Relaxed structures: AuCa on amorphous Al2O3

The learned potential PET-MAD made the oxide and the electrode by melting and quenching. DFT then relaxed the atoms toward forces of 0.1 eV/Å.

A periodic stack of oxide and electrode (Al58Au20Ca20O87), relaxed in r2SCAN:
185
Lattice="10.5 0 0 0 10.5 0 0 0 26.7689" pbc="T T T"
O 9.388 6.095 0.156
O 1.14 7.062 0.195
Al 1.914 3.19 0.347
Al 8.774 0.027 0.549
O 3.656 2.698 0.502
O 6.797 7.116 0.485
Al 5.061 1.596 0.582
O 9.158 8.694 0.656
O 0.447 4.215 0.842
O 2.547 9.879 0.885
Al 5.444 6.148 1.131
O 1.183 1.664 1.159
Al 0.235 5.884 1.435
O 3.807 6.697 1.408
Al 7.761 8.143 1.561
Al 9.568 2.88 1.69
O 7.294 9.789 1.785
O 9.301 1.087 1.868
O 5.843 1.519 2.187
O 8.028 3.661 2.435
O 6.052 5.336 2.531
Al 2.305 9.729 2.625
O 1.41 6.306 2.716
Al 0.426 1.06 2.802
O 9.591 5.794 2.937
O 0.565 9.649 2.882
Al 3.061 6.713 2.987
Al 6.647 0.176 3.099
Al 7.865 5.394 3.109
O 7.574 7.339 3.126
Al 6.717 2.734 3.212
O 0.109 2.858 3.213
O 2.337 0.826 3.442
O 2.987 8.367 3.633
O 3.565 5.322 3.956
Al 0.318 6.273 4.127
O 7.395 1.384 4.198
O 5.398 3.35 4.243
Al 5.385 5.151 4.183
O 5.973 9.582 4.335
O 10.136 0.728 4.546
Al 6.731 7.947 4.547
Al 0.177 9.534 4.652
O 7.302 4.979 4.768
Al 0.223 3.166 4.936
O 5.396 6.822 4.884
O 0.58 7.788 4.983
O 0.895 4.88 5.109
Al 2.422 1.002 5.185
Al 8.694 1.129 5.478
Al 2.659 5.032 5.498
Al 2.422 8.33 5.451
O 1.688 9.93 5.641
O 4.192 1.157 5.669
O 1.531 2.369 5.832
O 9.107 2.956 5.768
Al 4.929 2.798 5.868
Al 5.168 10.162 5.908
O 2.868 6.689 6.143
O 7.534 8.002 6.079
O 4.056 8.848 6.219
Al 7.762 4.091 6.269
O 3.812 4.069 6.392
Al 4.576 7.183 6.44
O 6.388 3.062 6.839
Al 7.961 9.541 7.183
O 6.341 10.335 7.154
O 8.117 5.303 7.507
Al 7.355 6.912 7.537
O 5.594 6.569 7.678
Ca 1.421 2.54 8.223
O 8.048 8.244 8.462
Ca 4.664 4.623 8.563
Ca 6.482 1.486 8.726
Au 9.318 1.067 9.467
Ca 8.882 4.553 9.594
Au 3.793 1.913 9.795
Au 2.245 4.785 10.344
Ca 8.778 8.522 10.55
Au 6.094 3.776 10.945
Au 1.359 7.399 11.007
Ca 1.469 10.47 11.049
Au 0.386 2.806 11.126
Ca 4.367 6.734 11.759
Au 7.578 5.928 11.924
Ca 8.184 1.899 12.401
Au 4.026 10.127 12.62
Ca 3.632 2.863 12.723
Ca 0.129 5.348 12.883
Au 9.726 9.922 13.244
Ca 1.831 8.406 13.848
Au 2.806 5.497 14.257
Ca 7.844 7.853 14.345
Au 8.239 4.479 14.385
Au 4.806 7.95 14.461
Au 6.133 2.436 14.621
Ca 0.514 1.445 15.199
Au 7.999 0.402 15.373
Ca 5.528 5.232 15.454
Ca 4.541 0.197 15.713
Au 3.455 3.139 15.841
Au 10.381 7.218 15.827
Au 1.749 9.235 16.664
Au 8.11 5.776 16.887
Ca 1.391 4.976 17.095
Ca 7.821 2.771 17.345
Au 2.173 1.258 17.686
Ca 9.506 9.564 17.76
Au 0.028 2.671 18.551
Ca 4.372 2.918 18.672
Al 6.809 5.765 19.029
O 2.106 6.106 18.988
O 6.472 2.115 19.315
O 9.839 7.794 19.288
O 5.09 5.167 19.443
Al 3.66 6.146 19.848
Al 0.699 6.839 19.826
Ca 2.632 9.675 19.816
O 8.217 9.928 19.787
O 6.993 7.434 19.864
O 7.689 4.536 20.091
O 4.131 7.848 20.111
Al 7.121 0.693 20.241
Al 9.49 4.17 20.244
Al 8.534 8.266 20.326
Al 5.68 8.322 20.697
Al 6.6 3.265 20.824
O 0.024 5.551 20.865
O 1.461 8.024 20.928
O 5.732 10.146 20.95
O 7.715 1.872 21.47
O 5.09 2.379 21.624
O 3.179 5.699 21.603
O 3.053 0.219 22.069
Al 4.729 0.69 22.073
O 9.559 3.722 22.06
O 8.762 8.04 22.129
Al 2.323 7.169 22.152
O 6.049 7.627 22.291
O 6.301 4.326 22.377
Al 0.275 4.947 22.634
Al 8.705 2.397 22.822
Al 6.126 5.946 22.947
O 1.783 3.899 23.034
Al 3.426 4.637 23.097
O 0.894 6.603 23.103
Al 10.259 7.976 23.105
O 3.114 8.333 23.21
O 0.492 9.606 23.271
Al 5.753 2.742 23.365
Al 2.248 9.912 23.397
Al 7.405 8.316 23.492
O 5.444 0.932 23.693
O 10.059 1.615 23.694
O 4.496 6.049 23.746
O 7.994 9.991 23.919
O 7.441 2.553 24.039
Al 0.773 2.903 24.187
O 4.349 3.532 24.185
O 7.196 6.618 24.215
Al 4.474 7.772 24.198
Al 9.703 10.421 24.328
O 10.331 4.381 24.502
O 5.854 8.834 24.516
O 9.582 8.005 24.714
Al 6.379 0.011 24.963
O 2.434 10.306 25.127
O 1.556 2.285 25.579
O 7.794 4.497 25.692
Al 7.576 2.654 25.841
Al 6.989 5.976 25.835
O 3.667 7.844 25.803
O 10.231 0.032 26.035
Al 4.403 3.856 25.998
Al 9.535 4.487 26.078
O 7.572 0.76 26.154
O 5.871 2.749 26.298
O 2.784 4.792 26.27
O 5.353 5.356 26.348
Al 10.059 7.657 26.323
Al 3.577 9.57 26.288
O 5.005 0.079 26.406
Al 1.357 0.653 26.45
O 9.136 2.843 26.708
Al 2.793 6.522 26.65

A periodic stack of oxide and electrode (Al58Au20Ca20O87), relaxed in r2SCAN:
185
Lattice="10.5 0 0 0 10.5 0 0 0 26.9067" pbc="T T T"
O 10.066 0.792 0.014
O 2.469 1.504 0.309
O 7.304 2.342 0.3
O 6.96 7.399 0.572
Al 8.389 1.011 0.794
Al 2.246 7.745 0.836
O 2.271 9.557 0.773
Al 0.401 9.72 0.96
O 4.191 7.813 1.125
O 0.427 2.949 1.228
O 5.248 3.406 1.174
Al 7.058 4.021 1.163
Al 1.542 4.442 1.312
O 2.311 6.169 1.656
O 0.538 8.045 1.695
Al 2.488 0.555 1.768
O 0.003 5.134 2.084
O 6.612 5.409 2.323
Al 7.278 7.03 2.335
O 8.712 0.516 2.408
O 0.89 0.247 2.502
Al 9.831 3.545 2.453
O 8.089 3.559 2.533
Al 4.222 3.052 2.582
O 2.745 3.99 2.64
Al 0.07 6.741 2.766
Al 4.519 7.958 2.849
O 3.754 1.287 2.87
O 8.845 7.062 3.206
O 6.245 8.234 3.179
Al 2.729 5.647 3.284
Al 10.019 0.774 3.521
Al 6.953 4.308 3.845
O 4.198 6.458 3.802
O 10.131 2.537 3.877
O 3.699 9.179 3.858
O 5.228 3.561 3.984
O 1.312 6.358 4.073
Al 4.184 0.356 4.337
O 5.991 0.237 4.734
Al 6.455 8.99 4.822
O 6.898 5.86 4.885
O 9.388 5.034 4.99
Al 8.599 6.619 5.013
O 7.566 3.036 5.057
O 9.805 0.06 5.17
O 2.716 3.099 5.25
Al 9.335 3.354 5.264
Al 5.247 6.331 5.313
O 7.932 8.38 5.468
Al 4.332 3.543 5.595
Al 6.671 1.642 5.708
O 5.188 8.072 5.74
Al 3.497 8.732 5.75
Al 1.106 6.446 5.851
O 10.101 7.385 5.876
O 3.492 0.021 5.972
Al 9.479 9.011 6.08
O 4.545 5.121 6.32
O 2.445 7.521 6.352
O 5.141 2.199 6.484
O 10.328 2.54 6.534
Al 1.572 3.23 6.579
Al 9.524 0.946 6.835
O 1.409 4.994 6.792
O 7.8 1.283 6.978
Al 3.812 1.099 7.463
O 9.639 9.855 7.611
O 2.448 2.24 7.754
Ca 3.177 5.883 8.074
Ca 6.702 2.279 8.774
Au 4.948 7.98 9.567
Au 4.743 0.268 9.65
Ca 8.675 9.576 9.72
Ca 2.293 2.128 10.009
Ca 2.283 8.751 10.689
Au 1.891 4.99 10.816
Au 7.311 6.99 10.776
Au 8.586 1.887 11.002
Ca 9.315 4.718 11.379
Au 0.306 0.392 11.645
Ca 4.611 5.742 11.735
Ca 5.801 2.011 12.248
Ca 5.673 9.145 12.281
Au 0.792 6.848 12.564
Au 3.065 0.473 12.666
Au 8.26 0.031 13.159
Au 6.995 4.546 13.466
Ca 8.543 7.392 13.519
Au 3.212 8.141 13.506
Ca 1.229 2.728 13.564
Ca 0.612 9.579 14.415
Au 9.644 4.712 14.581
Ca 1.887 6.027 15.221
Au 5.206 3.226 15.315
Au 6.66 9.216 15.265
Ca 8.182 2.132 15.358
Ca 4.012 0.469 15.51
Ca 6.164 6.053 15.863
Au 0.642 1.558 16.216
Au 4.031 8.123 16.232
Au 9.768 6.949 16.527
Au 2.962 2.854 17.089
Au 3.449 5.613 17.59
Ca 10.493 4.143 17.898
Ca 1.736 8.26 18.152
Au 7.884 5.654 18.273
Ca 5.749 3.42 18.381
Ca 6.163 8.48 18.472
Al 2.964 1.126 18.98
O 2.154 10.076 19.472
O 4.636 1.645 19.787
O 7.954 8.527 19.795
O 7.613 0.925 19.892
O 10.238 3.482 20.114
O 10.067 0.748 20.196
Al 8.982 2.176 20.28
O 2.271 2.066 20.39
O 5.007 4.146 20.381
O 5.326 9.625 20.358
Al 8.757 9.953 20.392
Al 5.966 0.736 20.566
Al 7.752 6.918 20.59
Al 0.949 10.294 20.73
Al 3.83 2.922 20.854
O 5.802 7.008 20.887
O 10.396 8.882 21.023
Al 1.183 3.275 21.058
O 2.527 4.384 21.397
O 7.499 5.139 21.433
Al 5.755 5.31 21.373
Al 5.014 8.443 21.562
O 8.577 2.49 22.063
O 8.448 10.074 22.148
O 6.228 1.328 22.192
O 8.309 7.391 22.286
O 1.367 0.001 22.501
O 3.485 8.546 22.549
Al 8.411 4.19 22.57
Al 9.542 8.652 22.624
O 4.076 2.788 22.653
O 0.861 2.752 22.755
Al 3.442 4.421 22.891
Al 7.924 1.025 23.03
O 5.007 5.282 23.041
O 5.859 8.727 23.103
Al 1.969 9.034 23.317
O 9.819 4.851 23.432
Al 0.648 1.214 23.58
Al 5.297 1.862 23.636
O 0.517 8.085 23.646
Al 7.281 7.875 23.651
Al 0.74 4.013 23.982
O 9.535 0.773 24.146
O 7.522 4.209 24.134
O 2.302 4.889 24.149
Al 4.404 9.245 24.078
O 4.276 0.538 24.205
O 8.566 8.785 24.42
O 6.818 1.019 24.505
Al 5.899 4.974 24.626
O 6.84 6.631 24.858
O 2.738 9.363 24.885
O 1.622 1.441 25.007
O 5.265 3.259 25.063
Al 8.988 4.54 25.186
O 10.375 3.423 25.445
Al 0.318 7.537 25.356
Al 9.221 10.109 25.504
O 5.375 8.871 25.603
Al 3.093 0.568 25.684
O 9.564 6.308 25.661
Al 2.84 5.486 25.781
O 4.59 5.944 25.83
Al 6.236 10.436 25.797
O 1.872 6.984 26.096
Al 7.942 6.604 26.263
O 10.393 8.974 26.265
Al 0.878 2.236 26.546
O 4.918 0.825 26.613
Al 5.57 2.443 26.624
Al 5.277 7.439 26.65
O 7.774 10.22 26.625
O 2.191 4.158 26.651
O 7.806 4.866 26.665

A periodic stack of oxide and electrode (Al58Au20Ca20O87), relaxed in r2SCAN:
185
Lattice="10.5 0 0 0 10.5 0 0 0 27.5104" pbc="T T T"
O 8.466 8.377 0.205
O 6.374 0.062 0.364
O 0.952 1.001 0.482
O 8.461 2.048 0.612
O 5.868 7.421 0.614
Al 6.701 5.889 0.742
Al 6.816 8.869 0.844
Al 9.628 7.191 0.88
Al 2.603 1.283 1.216
Al 10.005 1.645 1.277
Al 3.712 6.082 1.334
O 5.21 4.977 1.406
Al 2.17 8.724 1.543
Al 7.321 0.91 1.771
O 8.197 6.339 1.76
O 0.668 7.697 1.795
O 3.279 2.701 2.02
O 6.202 2.157 2.274
Al 5.004 3.37 2.328
O 3.401 7.639 2.338
O 2.495 10.348 2.31
O 2.434 5.217 2.353
O 9.096 0.618 2.496
O 7.019 9.577 2.5
O 0.237 2.564 2.661
Al 1.264 6.398 2.982
O 10.253 5.549 3.217
Al 2.603 3.583 3.427
Al 8.553 6.006 3.428
Al 10.148 1.111 3.789
Al 10.149 3.834 3.923
O 4.33 4.069 3.866
Al 2.439 0.178 4.053
Al 6.971 8.905 4.104
O 8.334 4.432 4.247
Al 3.71 7.725 4.188
O 2.809 1.843 4.442
O 1.828 7.275 4.412
O 8.189 7.466 4.38
O 5.559 7.885 4.407
O 1.336 4.122 4.612
O 0.72 10.415 4.574
O 3.439 9.448 4.789
O 9.826 2.333 4.952
O 7.019 10.17 5.446
Al 4.54 4.713 5.484
O 3.963 6.434 5.547
O 5.447 2.267 5.758
Al 3.754 2.056 5.956
Al 7.707 4.394 5.952
O 6.141 5.274 6.008
Al 5.579 7.116 6.081
Al 8.643 7.221 6.122
Al 1.294 7.303 6.111
O 10.137 8.12 6.189
Al 6.797 1.375 6.3
Al 0.367 9.752 6.258
O 3.336 3.752 6.419
Al 1.634 4.257 6.37
O 7.993 2.719 6.645
O 8.834 5.567 6.635
Al 3.45 9.59 6.6
Al 9.735 2.17 6.704
O 7.15 7.787 6.844
O 1.86 8.859 6.826
O 3.179 0.764 6.987
O 1.274 5.838 6.979
O 4.881 8.668 7.013
Al 6.508 9.42 7.095
O 10.273 0.575 7.17
O 0.517 3.232 7.273
O 6.639 0.481 7.827
Ca 10.131 5.088 8.506
Ca 1.55 1.406 8.71
Ca 6.723 1.385 9.906
Au 2.043 4.151 10.247
Au 7.641 4.328 10.306
Au 9.687 2.42 10.496
Au 3.771 1.718 10.747
Ca 7.399 7.167 11.123
Ca 4.813 4.433 11.231
Au 10.14 5.174 11.445
Ca 2.132 7.093 11.389
Au 1.924 10.18 11.352
Ca 9.597 10.243 11.791
Ca 4.582 9.924 12.537
Ca 1.538 2.638 12.665
Au 9.81 7.471 12.849
Au 4.971 6.969 12.932
Au 7.171 0.634 13.088
Ca 8.148 3.496 13.162
Au 4.869 2.336 13.508
Au 1.328 5.549 13.784
Ca 1.075 8.995 14.554
Ca 7.759 8.582 14.711
Au 10.318 1.433 14.802
Ca 4.054 4.874 14.977
Au 3.982 8.788 15.129
Ca 2.954 1.229 15.744
Au 7.217 4.505 15.826
Ca 6.864 1.464 15.986
Au 5.849 6.92 16.009
Ca 10.383 4.493 16.09
Au 2.002 6.662 16.309
Au 9.926 7.73 17.054
Au 1.972 9.379 17.343
Ca 10.14 0.657 17.807
Au 7.726 9.268 17.768
Au 8.376 3.086 17.895
Ca 4.862 9.04 17.918
Ca 7.553 6.214 18.31
Ca 1.176 6.863 19.26
Al 8.407 9.917 20.046
O 9.876 0.412 20.126
Al 8.233 2.306 20.274
O 0.479 8.566 20.51
O 7.083 6.197 20.578
O 3.006 6.788 20.699
O 7.392 0.724 20.804
O 4.79 1.435 20.844
O 2.753 9.996 20.779
O 6.989 3.546 20.853
O 5.31 8.87 20.854
Al 0.859 10.276 20.934
O 1.47 1.738 20.975
O 3.852 3.958 20.982
O 9.723 6.079 21.13
O 9.411 3.353 21.216
Al 3.48 8.426 21.239
Al 3.097 1.189 21.297
Al 5.333 3.137 21.273
Al 8.209 4.922 21.306
Al 6.693 7.713 21.324
Al 5.85 0.1 21.372
O 8.247 8.641 21.395
Al 9.828 7.808 21.532
Al 2.955 5.261 21.671
Al 0.553 3.024 21.799
O 1.255 4.694 22.081
O 0.87 10.066 22.741
Al 10.362 5.69 22.935
O 6.177 7.44 23.035
O 3.237 8.144 22.957
O 5.592 0.026 23.093
O 3.122 1.261 23.078
O 5.475 2.952 23.059
O 8.381 5.373 23.078
O 0.193 7.46 23.066
O 3.776 5.484 23.261
O 0.521 2.429 23.482
Al 1.553 8.506 23.734
Al 1.542 0.829 23.834
Al 4.511 7.04 23.794
Al 4.69 1.521 23.907
Al 4.82 4.253 24.095
Al 7.253 6.346 24.062
Al 5.714 9.561 24.635
O 0.125 5.145 24.671
O 5.802 5.572 24.684
O 2.041 9.826 24.898
O 3.966 2.988 24.964
Al 0.369 3.292 25.063
O 1.917 7.235 25.13
O 4.58 8.192 25.2
O 7.272 9.289 25.221
O 8.446 6.878 25.281
O 4.952 0.482 25.36
O 1.393 1.609 25.559
O 9.294 3.488 25.896
Al 8.678 8.643 25.914
Al 9.184 5.368 25.985
O 10.145 9.546 26.024
Al 2.78 2.625 26.147
O 1.722 4.042 26.213
Al 1.454 5.846 26.174
Al 3.084 8.059 26.188
Al 1.13 10.341 26.397
O 6.296 2.598 26.514
Al 5.409 1.192 26.881
Al 7.845 3.159 26.895
O 7.706 4.955 27.111
O 10.376 6.148 27.123
O 3.631 1.557 27.315
O 2.941 6.508 27.275
O 2.344 9.206 27.37

A periodic stack of oxide and electrode (Al58Au20Ca20O87), relaxed in r2SCAN:
185
Lattice="10.5 0 0 0 10.5 0 0 0 25.9404" pbc="T T T"
Al 2.094 4.187 0.165
O 8.412 0.383 0.371
Al 7.645 7.212 0.36
O 8.023 3.059 0.536
Al 4.885 5.477 0.628
O 4.522 0.386 0.741
O 5.243 3.649 0.883
O 3.045 5.465 0.912
O 3.655 8.375 0.858
Al 2.134 7.478 1.243
Al 2.835 10.094 1.193
O 0.563 6.429 1.313
O 7.128 8.596 1.449
Al 0.624 2.075 1.457
Al 5.313 8.002 1.509
Al 6.748 3.207 1.707
O 1.259 3.698 1.658
O 2.119 1.207 1.885
Al 8.26 0.781 2.051
O 1.591 9.098 2.134
O 6.663 1.504 2.215
O 8.164 6.429 2.176
Al 5.243 0.506 2.344
O 5.373 6.317 2.28
O 9.816 1.595 2.525
Al 2.002 5.082 2.645
Al 9.873 6.309 2.675
O 5.024 9.303 2.829
O 2.591 6.752 2.987
Al 8.003 8.495 3.048
Al 2.802 2.179 3.219
O 6.788 4.088 3.208
O 9.728 8.015 3.241
Al 6.846 5.939 3.344
O 3.145 3.914 3.457
O 8.035 10.261 3.501
O 4.279 1.332 3.582
O 0.436 5.25 3.697
Al 0.668 8.934 3.653
O 6.794 7.725 4.091
Al 10.344 1.418 4.205
O 1.524 1.873 4.394
Al 5.478 8.804 4.47
O 7.953 5.521 4.739
Al 2.832 7.101 4.68
O 0.05 10.232 4.65
O 1.398 8.053 5
Al 6.962 3.926 5.118
Al 3.791 4.222 5.124
Al 7.513 0.669 5.206
O 5.88 10.311 5.216
O 9.059 1.861 5.288
O 6.423 2.175 5.347
Al 4.791 1.26 5.376
O 5.386 4.832 5.434
O 4.205 7.981 5.388
Al 0.769 4.995 5.464
O 2.555 5.499 5.488
O 3.594 2.644 5.882
O 3.385 0.21 6.138
Al 2.132 1.58 6.099
O 0.522 3.494 6.263
O 10.35 6.237 6.336
Al 8.485 5.946 6.404
O 8.286 10.195 6.431
Al 10.028 10.312 6.411
O 8.164 4.107 6.681
Al 0.797 7.72 6.686
Al 9.457 2.836 6.863
O 0.829 0.874 7.016
Al 3.666 9.114 7.01
Ca 5.411 6.378 7.16
O 2.378 7.875 7.426
O 10.313 8.913 7.437
Ca 8.02 8.805 8.193
Au 8.802 1.718 9.048
Au 5.122 8.694 9.009
Ca 0.856 0.114 9.247
Ca 7.881 4.472 9.273
Ca 2.589 6.941 9.529
Au 4.911 4.954 9.743
Au 0.129 5.134 10.488
Ca 5.702 0.869 10.555
Au 3.194 9.505 10.88
Au 8.605 10.211 10.883
Ca 5.886 7.088 11.649
Au 2.149 1.445 11.74
Ca 9.93 7.622 11.777
Au 5.984 3.585 11.969
Ca 9.551 2.375 12.22
Ca 2.933 4.353 12.152
Au 8.396 5.14 12.368
Au 2.41 7.274 12.657
Au 4.73 9.476 13.256
Ca 7.729 9.843 13.773
Ca 1.556 9.929 13.858
Ca 4.533 1.794 14.112
Au 1.495 2.681 14.229
Au 8.195 7.052 14.374
Ca 6.529 4.639 14.816
Ca 0.454 5.805 14.851
Au 9.932 1.069 15.164
Au 7.291 1.867 15.205
Au 3.322 4.482 15.28
Ca 4.002 7.508 15.368
Au 9.81 8.717 15.947
Au 5.822 9.9 16.006
Au 1.828 9.185 16.874
Ca 1.711 1.82 17.033
Au 4.884 5.532 17.354
Ca 7.279 7.363 17.612
Ca 8.368 0.426 17.711
O 9.329 6.571 18.444
Al 10.023 8.224 18.521
Ca 4.408 9.536 18.475
O 0.238 1.162 18.843
O 3.068 1.001 18.896
O 8.528 9.029 19.214
O 8.102 2.15 19.282
Al 1.478 10.45 19.289
O 0.91 8.736 19.649
Al 9.759 2.23 19.808
O 5.264 3.297 19.754
O 10.428 3.882 19.778
Al 9.464 5.464 19.758
O 5.904 8.309 19.795
Al 3.809 2.241 19.87
Al 6.997 3.215 20.113
O 2.86 3.727 20.132
O 7.829 4.752 20.187
O 0.93 6.226 20.279
Al 1.402 4.551 20.539
Al 4.378 4.808 20.511
O 3.445 6.399 20.61
Al 2.061 7.641 20.61
Al 7.37 8.973 20.571
O 3.532 8.864 20.727
Al 4.861 7.476 21.045
O 1.71 0.351 21.11
O 5.749 5.859 21.093
O 9.206 6.352 21.296
O 4.234 1.333 21.395
O 7.231 10.433 21.433
O 9.637 1.564 21.511
Al 7.473 6.05 21.535
Al 3.321 10.326 21.683
O 6.852 2.573 21.854
O 7.235 7.853 22.003
Al 7.982 1.235 22.19
O 0.963 4.734 22.231
Al 0.246 6.453 22.152
Al 0.562 0.897 22.299
O 4.531 4.062 22.282
O 1.435 7.809 22.375
Al 5.173 2.42 22.451
O 4.959 7.251 23.03
Al 5.258 5.455 23.198
O 1.208 2.243 23.292
O 7.124 5.435 23.265
O 3.379 9.793 23.343
Al 0.479 3.827 23.615
Al 6.416 8.139 23.619
O 9.958 6.299 23.709
O 0.68 10.324 23.682
O 8.194 0.992 23.946
Al 1.768 8.876 23.884
O 4.914 1.794 24.135
O 9.259 3.564 24.056
Al 8.596 5.226 24.203
O 5.908 9.742 24.419
Al 4.344 0.062 24.785
Al 1.482 1.237 24.755
O 4.685 4.804 24.767
O 7.861 8.319 24.771
O 0.981 4.817 24.997
Al 7.624 10.08 24.973
Al 8.846 2.116 25.265
Al 4.501 3.098 25.273
O 1.395 7.767 25.288
O 2.773 2.728 25.441
Al 0.158 6.421 25.393
O 2.482 10.453 25.427
O 0.124 1.834 25.748
O 8.835 6.007 25.764
O 5.906 6.867 25.924

A periodic stack of oxide and electrode (Al58Au20Ca20O87), relaxed in r2SCAN:
185
Lattice="10.5 0 0 0 10.5 0 0 0 26.2592" pbc="T T T"
O 10.244 10.371 0.01
O 7.819 8.658 0.103
Al 10.173 3.584 0.372
O 7.21 6.002 0.682
O 2.106 6.379 0.721
Al 0.425 6.634 0.726
O 9.309 2.159 1.136
O 1.464 3.463 1.07
O 4.633 1.831 1.195
O 4.301 4.812 1.253
O 3.053 9.796 1.308
Al 7.522 2 1.416
O 6.741 3.617 1.429
O 10.082 5.172 1.36
O 6.834 0.356 1.478
Al 10.162 0.648 1.586
Al 5.069 0.034 1.679
Al 7.447 9.191 1.792
O 0.426 8.089 1.87
Al 3.018 5.761 2.044
Al 5.103 3.394 2.058
O 5.683 8.794 2.065
O 1.156 1.228 2.237
Al 2.125 8.544 2.285
Al 7.223 6.105 2.485
O 9.048 10.048 2.649
O 8.062 7.703 2.687
Al 1.597 3.088 2.824
O 3.316 7.367 2.807
Al 2.654 0.579 2.978
Al 9.822 4.924 3.107
Al 9.705 8.109 3.227
O 4.423 0.312 3.303
O 7.757 2.069 3.277
O 2.375 4.799 3.389
O 8.108 4.843 3.368
O 5.748 6.229 3.445
Al 4.948 7.791 3.352
O 0.092 3.464 3.723
O 1.845 9.643 3.723
O 5.541 3.554 3.769
O 10.212 6.449 3.795
O 2.68 2.132 3.861
Al 8.347 0.641 4.091
Al 7.383 3.521 4.38
O 10.002 0.769 4.827
Al 5.097 4.87 4.937
O 4.929 8.717 4.863
Al 5.18 10.485 4.869
O 10.092 8.58 4.967
O 6.978 10.462 4.951
Al 0.72 9.946 5.12
Al 10.266 2.52 5.242
Al 2.537 5.295 5.21
O 4.021 6.293 5.414
Al 10.282 6.781 5.549
Al 2.929 2.311 5.618
O 8.6 2.92 5.616
O 3.614 3.926 5.686
O 6.615 4.59 5.816
O 3.986 0.836 5.974
O 1.212 5.984 6.006
O 1.232 2.439 6.211
O 8.77 6.665 6.336
Al 4.692 7.681 6.312
Ca 7.86 8.785 6.49
O 1.521 10.126 6.63
O 6.254 7.222 6.875
Al 7.356 5.833 7.024
Al 3.162 10.3 7.331
O 4.022 8.777 7.473
Ca 7.387 2.749 7.645
Ca 0.555 1.137 8.175
Au 7.955 0.004 8.843
Au 7.952 5.126 9.364
Au 3.2 0.9 9.566
Ca 5.076 9.002 9.593
Au 5.963 1.732 10.218
Ca 0.278 4.732 10.579
Ca 8.68 7.909 10.604
Ca 5.432 4.921 10.926
Au 2.925 6.694 11.024
Ca 8.796 1.237 11.35
Ca 1.544 9.669 11.544
Au 1.331 2.186 11.867
Au 8.154 4.047 11.993
Au 4.32 0.259 12.085
Au 0.506 7.052 12.5
Au 6.82 9.308 12.553
Au 9.509 9.483 13.316
Ca 2.434 4.787 13.429
Ca 5.91 2.416 13.543
Ca 4.34 8.008 13.504
Ca 7.969 6.34 13.937
Au 5.216 5.236 14.137
Ca 9.738 2.836 14.412
Ca 2.609 0.885 14.649
Au 0.148 5.796 15.018
Au 1.73 8.356 14.985
Ca 7.472 10.217 15.573
Au 3.708 3.59 15.836
Au 10.45 10.37 15.9
Au 7.265 2.812 16.182
Au 4.98 1.132 16.48
Au 2.526 6.242 16.664
Au 9.035 4.844 16.998
Ca 3.664 9.035 17.43
Ca 10.218 7.668 17.459
Ca 1.136 3.547 17.697
Ca 5.317 3.526 18.626
Al 2.838 5.861 19.024
O 3.11 4.068 19.319
Al 8.536 4.579 19.403
O 6.822 5.09 19.641
O 9.442 8.178 19.735
O 3.936 9.069 19.741
O 6.965 10.315 19.816
O 8.541 2.775 19.896
O 4.208 6.425 20.021
O 0.629 3.39 20.07
O 1.673 6.976 20.088
O 0.655 0.787 20.433
Al 7.395 1.498 20.396
Al 7.999 8.923 20.366
Al 5.893 6.28 20.481
Al 5.397 9.647 20.451
O 5.847 2.268 20.608
O 6.371 8.023 20.627
Al 2.28 3.318 20.651
O 9.663 5.556 20.688
Al 10.496 7.162 20.741
Al 9.999 2.03 20.772
Al 3.077 7.895 20.848
O 8.646 0.844 21.511
O 3.009 1.894 21.459
Al 1.854 0.471 21.586
O 2.162 9.214 21.727
Al 0.163 4.512 21.751
O 5 0.083 21.921
O 1.964 4.583 21.907
Al 4.747 2.041 21.974
O 8.123 8.799 22.132
O 6.375 6.032 22.243
O 10.187 2.925 22.311
O 4.641 4.006 22.415
O 3.53 7.046 22.393
O 0.211 7.513 22.549
Al 3.357 5.273 22.686
Al 6.858 7.689 22.763
Al 8.685 10.324 22.97
Al 6.226 4.477 23.128
O 1.145 0.367 23.25
Al 1.167 8.999 23.226
O 7.581 3.343 23.251
O 9.976 5.104 23.386
O 5.45 8.486 23.553
O 5.372 1.779 23.7
Al 5.436 10.293 23.65
Al 9.652 6.742 23.847
O 7.17 0.045 23.864
Al 9.414 3.414 23.857
O 9.861 9.39 23.991
Al 3.941 7.5 24.15
O 9.136 1.49 24.179
Al 7.31 1.801 24.158
O 7.853 7.089 24.195
O 3.317 5.729 24.388
O 2.558 8.735 24.557
Al 0.313 0.989 24.741
O 5.968 4.699 24.91
O 0.51 2.9 25.078
O 4.617 0.082 25.36
O 3.74 3.28 25.423
O 8.822 4.047 25.538
O 10.189 7.292 25.516
O 2.015 1 25.608
Al 4.956 1.934 25.56
O 5.03 7.028 25.611
Al 9.423 8.941 25.636
Al 4.362 5.15 25.674
Al 6.814 7.252 25.723
Al 2.958 10.036 25.749
O 6.772 2.188 25.795
Al 2.142 2.742 25.861
Al 7.206 4.338 26.134
